Relaxed structures: In0.375Ga0.625As/Al0.4375Ga0.5625As on GaAs(001)

Each layer is strained to the substrate's lattice, and an alloy is one quasirandom cell.

A superlattice of the two layers (Al10As48Ga29In9), relaxed in r2SCAN:
96
Lattice="7.9917 0 0 0 7.9917 0 0 0 34.9131" pbc="T T T"
Ga 3.998 4.032 0.704
Ga 7.99 4.043 0.7
Ga 3.998 7.947 0.721
In 7.991 7.966 0.769
As 2 4.083 2.116
As 5.992 4.085 2.118
As 2.118 7.897 2.251
As 5.875 7.896 2.253
In 2.043 2.036 3.71
In 5.949 2.037 3.71
Ga 2.038 5.946 3.697
Ga 5.955 5.947 3.699
As 0.001 5.982 5.063
As 3.996 5.883 5.192
As 0 1.985 5.259
As 3.996 2.103 5.388
In 0 4.037 6.797
Ga 3.996 4.04 6.81
In 0 7.928 6.803
In 3.996 7.942 6.806
As 2.1 4.018 8.332
As 5.893 4.018 8.332
As 2 7.983 8.452
As 5.993 7.983 8.452
Ga 2.035 2.041 9.796
Ga 5.957 2.041 9.796
Ga 2.036 5.963 9.796
Ga 5.957 5.963 9.796
As 0 5.892 11.125
As 0 2.118 11.166
As 3.996 5.99 11.25
As 3.996 2.003 11.291
In 0 7.976 12.648
Ga 0 4.036 12.673
Ga 3.996 4.025 12.694
Ga 3.996 7.962 12.693
As 1.993 4.082 14.101
As 5.998 4.082 14.1
As 2.081 7.906 14.18
As 5.911 7.907 14.18
Ga 5.978 5.974 15.649
In 2.013 2.02 15.671
In 5.979 2.02 15.671
Ga 2.013 5.974 15.65
As 3.996 5.969 17.111
As 7.99 5.989 17.077
As 0 1.998 17.284
As 3.996 2.012 17.312
Al 0.001 4.04 18.585
Ga 3.996 4.042 18.633
Al 0.001 7.942 18.579
Ga 3.996 7.941 18.598
As 1.986 4.022 20.022
As 6.006 4.025 20.021
As 1.992 7.961 20.009
As 6 7.958 20.009
Al 1.997 1.995 21.403
Ga 5.993 1.995 21.407
Ga 1.996 5.993 21.457
Ga 5.994 5.993 21.46
As 0.002 1.993 22.828
As 3.993 1.996 22.826
As 0 5.998 22.867
As 3.995 5.993 22.863
Ga 3.998 0.005 24.261
Al 7.991 0.007 24.262
Ga 3.998 3.988 24.259
Ga 7.99 3.989 24.258
As 1.995 0.003 25.676
As 5.997 0.005 25.677
As 1.999 3.991 25.68
As 5.993 3.988 25.681
Al 1.996 1.994 27.092
Al 5.995 1.993 27.098
Al 1.994 5.996 27.087
Ga 5.992 5.994 27.09
As 0.001 1.995 28.51
As 3.994 1.989 28.498
As 0 5.994 28.517
As 3.993 6.001 28.506
Al 0 0.004 29.932
Ga 3.998 0.004 29.938
Al 0 3.989 29.927
Ga 3.997 3.991 29.901
As 2.014 3.979 31.325
As 5.978 3.982 31.325
As 1.996 0.014 31.355
As 5.996 0.013 31.355
Ga 2.014 5.98 32.727
Ga 5.975 5.981 32.728
Al 2.017 2.011 32.784
Ga 5.973 2.012 32.787
As 7.99 5.928 34.091
As 3.994 1.991 34.245
As 0.002 2.082 34.167
As 3.995 5.993 34.161
